Relaxed structures from a DFT study of these cases:
- H in place of one Mo atom 1.1 Å below the Si-terminated tetragonal MoSi2(112) surface; H sits at the side of the vacancy
- H in place of one Mo atom 3.1 Å below the Si-terminated tetragonal MoSi2(112) surface; H sits at the side of the vacancy
- H in place of one Mo atom 5.0 Å below the Si-terminated tetragonal MoSi2(112) surface; H sits at the side of the vacancy

They can include metastable forms, forms that only their symmetry keeps from distorting, and reference structures, such as a clean host or a free molecule. Many lattices were held, and may come from another functional. Learned potentials proposed many of the starting structures, and made any amorphous part.

A slab (1 H, 19 Mo and 48 Si atoms), relaxed in rev-vdW-DF2 with the first 20 atoms held:
68
Lattice="9.0932 0 0 -4.5466 9.0856 0 0 0 24" pbc="T T F"
Si 2.273 3.452 5.5
Si 6.82 3.452 5.5
Si -2.273 7.995 5.5
Si 2.273 7.995 5.5
Si 0 2.289 6.172
Si 4.546 2.289 6.172
Si 0 6.832 6.172
Si 4.546 6.832 6.172
Mo 2.273 1.168 6.82
Mo 6.82 1.168 6.82
Mo -2.273 5.711 6.82
Mo 2.273 5.711 6.82
Si 0 0.047 7.468
Si 4.546 0.047 7.468
Si 0 4.59 7.468
Si 4.546 4.59 7.468
Si 2.273 3.426 8.141
Si 6.82 3.426 8.141
Si -2.273 7.969 8.141
Si 2.273 7.969 8.141
Mo 0.002 2.294 8.804
Mo 4.544 2.295 8.804
Mo -0.001 6.834 8.803
Mo 4.551 6.837 8.797
Si 2.272 1.161 9.401
Si 6.82 1.167 9.403
Si -2.273 5.703 9.417
Si 2.274 5.708 9.397
Si -0.005 0.01 10.088
Si 4.548 0.005 10.094
Si -0.002 4.544 10.097
Si 4.55 4.55 10.098
Mo 2.269 7.966 10.744
Mo 2.267 3.432 10.772
Mo 6.824 3.423 10.772
Mo -2.27 7.951 10.779
Si -0.002 2.3 11.429
Si 4.555 2.293 11.419
Si 0.007 6.835 11.407
Si 4.545 6.839 11.409
Si 2.262 1.141 12.07
Si 6.823 1.156 12.097
Si -2.282 5.673 12.104
Si 2.293 5.688 12.066
Mo 0 0.014 12.678
Mo 4.546 0.008 12.705
Mo 4.538 4.55 12.713
Mo -0.014 4.576 12.774
Si 2.279 3.384 13.342
Si 2.305 7.934 13.312
Si -2.284 7.989 13.323
Si 6.854 3.493 13.352
Si 4.498 2.206 14.12
Si 0.073 6.827 14.067
Si 4.578 6.806 14.08
Si -0.047 2.293 14.198
Mo 6.829 1.03 14.646
Mo 2.258 1.087 14.619
Mo 2.304 5.651 14.613
Si 0.001 0.064 15.281
Si 4.373 4.522 15.308
Si -0.149 8.969 15.326
Si 0.107 4.584 15.367
Si 6.238 3.196 15.705
Si -2.632 7.575 15.726
Si 2.034 3.25 15.845
Si 2.052 7.841 15.799
H -0.812 5.141 16.414

A slab (1 H, 19 Mo and 48 Si atoms), relaxed in rev-vdW-DF2 with the first 20 atoms held:
68
Lattice="9.0932 0 0 -4.5466 9.0856 0 0 0 24" pbc="T T F"
Si 2.273 3.452 5.5
Si 6.82 3.452 5.5
Si -2.273 7.995 5.5
Si 2.273 7.995 5.5
Si 0 2.289 6.172
Si 4.546 2.289 6.172
Si 0 6.832 6.172
Si 4.546 6.832 6.172
Mo 2.273 1.168 6.82
Mo 6.82 1.168 6.82
Mo -2.273 5.711 6.82
Mo 2.273 5.711 6.82
Si 0 0.047 7.468
Si 4.546 0.047 7.468
Si 0 4.59 7.468
Si 4.546 4.59 7.468
Si 2.273 3.426 8.141
Si 6.82 3.426 8.141
Si -2.273 7.969 8.141
Si 2.273 7.969 8.141
Mo 0.004 2.29 8.809
Mo 4.544 2.288 8.807
Mo -0.001 6.84 8.801
Mo 4.546 6.838 8.802
Si 2.273 1.155 9.399
Si 6.821 1.162 9.405
Si -2.272 5.705 9.421
Si 2.271 5.709 9.4
Si 4.547 0.002 10.118
Si 9.087 0.007 10.101
Si -0.002 4.548 10.093
Si 4.555 4.549 10.094
Mo 2.278 3.419 10.763
Mo 6.82 3.421 10.76
Mo -2.268 7.959 10.776
Mo 2.265 7.973 10.77
Si -0.004 2.29 11.419
Si 4.556 2.271 11.389
Si -0.005 6.829 11.406
Si 4.541 6.834 11.389
Si 2.255 1.142 12.075
Si 6.825 1.164 12.103
Si -2.266 5.682 12.149
Si 2.288 5.695 12.077
Mo 0.003 0.001 12.733
Mo 4.538 4.546 12.713
Mo 0.022 4.561 12.698
Mo -0.022 9.082 12.796
Si 2.302 3.402 13.32
Si 6.84 3.474 13.34
Si -2.356 7.957 13.292
Si 2.213 7.968 13.341
Si 4.56 2.297 13.993
Si 0.021 2.336 14.13
Si 0.103 6.689 14.079
Si 4.567 6.778 14.056
Mo 2.295 1.159 14.609
Mo 6.887 1.163 14.634
Mo 2.294 5.619 14.635
Si -0.1 4.577 15.341
Si 4.679 4.698 15.33
Si 0.094 0.205 15.414
Si 4.69 0.501 15.538
H 5.447 6.187 15.458
Si -1.452 7.853 15.496
Si 2.808 7.827 15.714
Si 1.953 3.311 15.76
Si 6.82 3.442 15.771

A slab (1 H, 19 Mo and 48 Si atoms), relaxed in rev-vdW-DF2 with the first 20 atoms held:
68
Lattice="9.0932 0 0 -4.5466 9.0856 0 0 0 24" pbc="T T F"
Si 2.273 3.452 5.5
Si 6.82 3.452 5.5
Si -2.273 7.995 5.5
Si 2.273 7.995 5.5
Si 0 2.289 6.172
Si 4.546 2.289 6.172
Si 0 6.832 6.172
Si 4.546 6.832 6.172
Mo 2.273 1.168 6.82
Mo 6.82 1.168 6.82
Mo -2.273 5.711 6.82
Mo 2.273 5.711 6.82
Si 0 0.047 7.468
Si 4.546 0.047 7.468
Si 0 4.59 7.468
Si 4.546 4.59 7.468
Si 2.273 3.426 8.141
Si 6.82 3.426 8.141
Si -2.273 7.969 8.141
Si 2.273 7.969 8.141
Mo 0.002 2.293 8.797
Mo 4.545 2.293 8.798
Mo 0.003 6.837 8.794
Mo 4.546 6.838 8.789
Si 2.274 1.157 9.403
Si 6.819 1.164 9.406
Si -2.273 5.707 9.422
Si 2.272 5.707 9.401
Si 4.551 0.003 10.1
Si 9.09 0.003 10.098
Si 4.549 4.549 10.092
Si -0.004 4.552 10.095
Mo 2.271 3.421 10.76
Mo 6.816 3.42 10.754
Mo -2.272 7.96 10.754
Mo 2.272 7.969 10.758
Si -0.004 2.29 11.408
Si 4.55 2.29 11.429
Si 0.001 6.832 11.418
Si 4.554 6.83 11.404
Si 2.267 1.133 12.084
Si 6.815 1.156 12.096
Si -2.27 5.688 12.137
Si 2.272 5.7 12.08
Mo 4.528 0 12.733
Mo 0.016 4.547 12.7
Mo 4.526 4.564 12.693
Mo -4.535 9.083 12.724
Si 2.294 3.403 13.308
Si 6.81 3.479 13.315
Si 2.303 7.95 13.331
Si -2.249 7.953 13.322
Si -0.033 2.314 14.071
Si 4.561 6.766 14.128
Si 4.509 2.261 14.167
Si -0.007 6.774 14.158
Mo 2.238 1.114 14.642
Mo 6.797 1.132 14.632
Mo 2.289 5.64 14.635
Si -0.111 0.222 15.35
Si 4.508 4.515 15.3
Si -0.219 4.699 15.344
Si 4.443 0.035 15.37
Si 1.976 3.344 15.738
Si 6.683 3.441 15.744
Si -2.905 7.769 15.661
Si 1.966 7.878 15.77
H -2.494 7.193 16.992

A slab (1 H, 19 Mo and 48 Si atoms), relaxed in rev-vdW-DF2 with the first 20 atoms held:
68
Lattice="9.0932 0 0 -4.5466 9.0856 0 0 0 24" pbc="T T F"
Si 2.273 3.452 5.5
Si 6.82 3.452 5.5
Si -2.273 7.995 5.5
Si 2.273 7.995 5.5
Si 0 2.289 6.172
Si 4.546 2.289 6.172
Si 0 6.832 6.172
Si 4.546 6.832 6.172
Mo 2.273 1.168 6.82
Mo 6.82 1.168 6.82
Mo -2.273 5.711 6.82
Mo 2.273 5.711 6.82
Si 0 0.047 7.468
Si 4.546 0.047 7.468
Si 0 4.59 7.468
Si 4.546 4.59 7.468
Si 2.273 3.426 8.141
Si 6.82 3.426 8.141
Si -2.273 7.969 8.141
Si 2.273 7.969 8.141
Mo 0 2.286 8.821
Mo 4.546 2.296 8.809
Mo 0 6.847 8.827
Mo 4.547 6.827 8.787
Si 2.272 1.156 9.41
Si 6.822 1.156 9.407
Si -2.285 5.703 9.404
Si 2.286 5.703 9.405
Si 4.548 0.02 10.11
Si 0.001 4.59 10.087
Si 4.545 4.565 10.112
Si 4.547 9.041 10.075
Mo 2.27 3.408 10.762
Mo 6.822 3.408 10.76
Mo -2.283 7.965 10.76
Mo 2.283 7.966 10.759
Si 4.547 2.305 11.44
Si -0.001 2.431 11.363
Si 0.006 6.846 11.46
Si 4.551 6.911 11.461
H 0 1.078 12.12
Si 2.319 1.11 12.092
Si 6.774 1.116 12.085
Si -2.272 5.676 12.08
Si 2.272 5.678 12.083
Mo 4.549 0.01 12.716
Mo 0 4.546 12.713
Mo 4.546 4.581 12.706
Si 2.242 3.381 13.335
Si 6.848 3.384 13.333
Si -2.25 7.966 13.289
Si 2.34 7.979 13.295
Si 4.545 2.286 14.157
Si -0.006 6.857 14.197
Si 4.525 6.719 14.28
Si -0.004 2.422 14.406
Mo 2.292 1.12 14.631
Mo 6.803 1.113 14.619
Mo 2.26 5.647 14.631
Mo -2.264 5.651 14.624
Si 4.49 9.069 14.822
Si 4.5 0.036 15.327
Si 4.534 4.502 15.304
Si -0.007 4.62 15.344
Si -2.573 7.91 15.751
Si 2.061 7.901 15.789
Si 2.274 3.344 15.868
Si 6.77 3.347 15.857

A slab (1 H, 19 Mo and 48 Si atoms), relaxed in rev-vdW-DF2 with the first 20 atoms held:
68
Lattice="9.0932 0 0 -4.5466 9.0856 0 0 0 24" pbc="T T F"
Si 2.273 3.452 5.5
Si 6.82 3.452 5.5
Si -2.273 7.995 5.5
Si 2.273 7.995 5.5
Si 0 2.289 6.172
Si 4.546 2.289 6.172
Si 0 6.832 6.172
Si 4.546 6.832 6.172
Mo 2.273 1.168 6.82
Mo 6.82 1.168 6.82
Mo -2.273 5.711 6.82
Mo 2.273 5.711 6.82
Si 0 0.047 7.468
Si 4.546 0.047 7.468
Si 0 4.59 7.468
Si 4.546 4.59 7.468
Si 2.273 3.426 8.141
Si 6.82 3.426 8.141
Si -2.273 7.969 8.141
Si 2.273 7.969 8.141
Mo 0 2.296 8.797
Mo 4.544 2.29 8.8
Mo -0.005 6.839 8.834
Mo 4.555 6.835 8.801
Si 2.273 1.161 9.404
Si 6.81 1.16 9.392
Si -2.275 5.695 9.401
Si 2.279 5.692 9.4
Si 4.55 0.018 10.112
Si 9.065 0.03 10.128
Si 0.005 4.53 10.109
Si 4.555 4.529 10.094
Mo 2.284 3.411 10.761
Mo 6.822 3.411 10.756
Mo -2.313 7.966 10.8
Mo 2.281 7.955 10.752
Si 0.014 2.294 11.429
Si 4.563 2.291 11.442
Si 0.018 6.83 11.45
Si 4.482 6.783 11.358
Si 2.248 1.137 12.098
Si 6.926 1.102 12.071
Si -2.249 5.652 12.081
Si 2.254 5.664 12.094
H -3.539 8.109 12.124
Mo 4.567 0.012 12.702
Mo 0.006 4.526 12.705
Mo 4.552 4.594 12.709
Si 2.285 3.389 13.346
Si 6.828 3.386 13.337
Si 2.287 7.954 13.292
Si -2.06 7.918 13.377
Si 4.564 2.262 14.148
Si 0.013 2.388 14.304
Si 0.045 6.836 14.266
Si 4.539 6.681 14.353
Mo 2.302 1.101 14.623
Mo 6.827 1.1 14.595
Mo -2.24 5.649 14.629
Mo 2.274 5.638 14.637
Si 4.52 9.056 14.754
Si 4.542 0.022 15.331
Si 4.556 4.452 15.321
Si 0.01 4.569 15.332
Si -2.573 7.901 15.794
Si 2.198 7.91 15.804
Si 2.254 3.32 15.887
Si 6.837 3.325 15.877

A slab (1 H, 19 Mo and 48 Si atoms), relaxed in rev-vdW-DF2 with the first 20 atoms held:
68
Lattice="9.0932 0 0 -4.5466 9.0856 0 0 0 24" pbc="T T F"
Si 2.273 3.452 5.5
Si 6.82 3.452 5.5
Si -2.273 7.995 5.5
Si 2.273 7.995 5.5
Si 0 2.289 6.172
Si 4.546 2.289 6.172
Si 0 6.832 6.172
Si 4.546 6.832 6.172
Mo 2.273 1.168 6.82
Mo 6.82 1.168 6.82
Mo -2.273 5.711 6.82
Mo 2.273 5.711 6.82
Si 0 0.047 7.468
Si 4.546 0.047 7.468
Si 0 4.59 7.468
Si 4.546 4.59 7.468
Si 2.273 3.426 8.141
Si 6.82 3.426 8.141
Si -2.273 7.969 8.141
Si 2.273 7.969 8.141
Mo 0.004 2.286 8.804
Mo 4.559 2.285 8.805
Mo 0.004 6.828 8.795
Mo 4.522 6.832 8.838
Si 2.291 1.148 9.401
Si 6.833 1.161 9.392
Si -2.263 5.706 9.419
Si 2.212 5.662 9.36
Si 0.003 0.016 10.122
Si -0.012 4.546 10.103
Si 4.567 4.532 10.096
H 3.288 7.016 10.134
Si 0.092 9.05 10.113
Mo 2.283 3.436 10.731
Mo 6.827 3.409 10.74
Mo -2.267 7.955 10.739
Si 0.015 2.295 11.439
Si 4.557 2.284 11.433
Si 0.084 6.873 11.41
Si 4.623 6.862 11.529
Si 2.29 1.124 12.047
Si 6.835 1.108 12.062
Si 2.28 5.645 12.109
Si -2.228 5.671 12.085
Mo 0.016 0.01 12.709
Mo 4.559 0.006 12.704
Mo 0.019 4.552 12.707
Mo 4.559 4.559 12.704
Si 2.293 7.905 13.093
Si 2.296 3.383 13.291
Si 6.834 3.379 13.292
Si -2.243 7.918 13.308
Si -0.001 2.287 14.199
Si 4.561 2.281 14.197
Si 0.001 6.814 14.233
Si 4.546 6.816 14.277
Mo 2.285 1.09 14.602
Mo 6.835 1.103 14.625
Mo -2.258 5.625 14.644
Mo 2.289 5.61 14.646
Si 4.528 0.011 15.318
Si 9.06 0.007 15.318
Si -0.015 4.527 15.326
Si 4.529 4.511 15.323
Si 2.106 7.845 15.636
Si 2.145 3.299 15.779
Si 6.71 3.3 15.772
Si -2.44 7.854 15.795

A slab (1 H, 19 Mo and 48 Si atoms), relaxed in rev-vdW-DF2 with the first 20 atoms held:
68
Lattice="9.0932 0 0 -4.5466 9.0856 0 0 0 24" pbc="T T F"
Si 2.273 3.452 5.5
Si 6.82 3.452 5.5
Si -2.273 7.995 5.5
Si 2.273 7.995 5.5
Si 0 2.289 6.172
Si 4.546 2.289 6.172
Si 0 6.832 6.172
Si 4.546 6.832 6.172
Mo 2.273 1.168 6.82
Mo 6.82 1.168 6.82
Mo -2.273 5.711 6.82
Mo 2.273 5.711 6.82
Si 0 0.047 7.468
Si 4.546 0.047 7.468
Si 0 4.59 7.468
Si 4.546 4.59 7.468
Si 2.273 3.426 8.141
Si 6.82 3.426 8.141
Si -2.273 7.969 8.141
Si 2.273 7.969 8.141
Mo -0.004 2.272 8.812
Mo 4.551 2.271 8.814
Mo 0.004 6.836 8.795
Mo 4.544 6.836 8.794
Si 6.82 1.285 9.335
Si 2.273 1.155 9.401
Si -2.272 5.707 9.425
Si 2.274 5.753 9.408
Si 0.006 4.555 10.098
Si 4.541 4.555 10.096
H 2.28 9.009 10.099
Si -4.491 9.058 10.116
Si -0.058 9.059 10.116
Mo 2.273 3.428 10.733
Mo -2.274 7.955 10.748
Mo 6.819 3.402 10.753
Si -0.007 2.283 11.438
Si 4.555 2.284 11.44
Si 0.084 6.881 11.412
Si 4.473 6.879 11.411
Si 2.273 1.13 12.055
Si 2.274 5.648 12.088
Si -2.273 5.693 12.087
Si 6.82 1.161 12.166
Mo -0.004 0.012 12.711
Mo 4.548 0.014 12.712
Mo 0.004 4.563 12.703
Mo 4.543 4.563 12.703
Si 2.273 7.918 13.082
Si 2.272 3.393 13.287
Si 6.821 3.415 13.316
Si -2.272 7.923 13.304
Si -0.015 2.298 14.219
Si 4.543 2.301 14.212
Si -0.017 6.822 14.229
Si 4.529 6.826 14.232
Mo 2.271 1.104 14.601
Mo 2.272 5.623 14.634
Mo 6.817 1.12 14.668
Mo -2.276 5.639 14.654
Si 4.508 0.015 15.325
Si 9.045 0.007 15.323
Si -0.025 4.54 15.321
Si 4.512 4.539 15.32
Si 2.1 7.85 15.631
Si 2.158 3.315 15.777
Si 6.694 3.326 15.797
Si -2.451 7.871 15.794
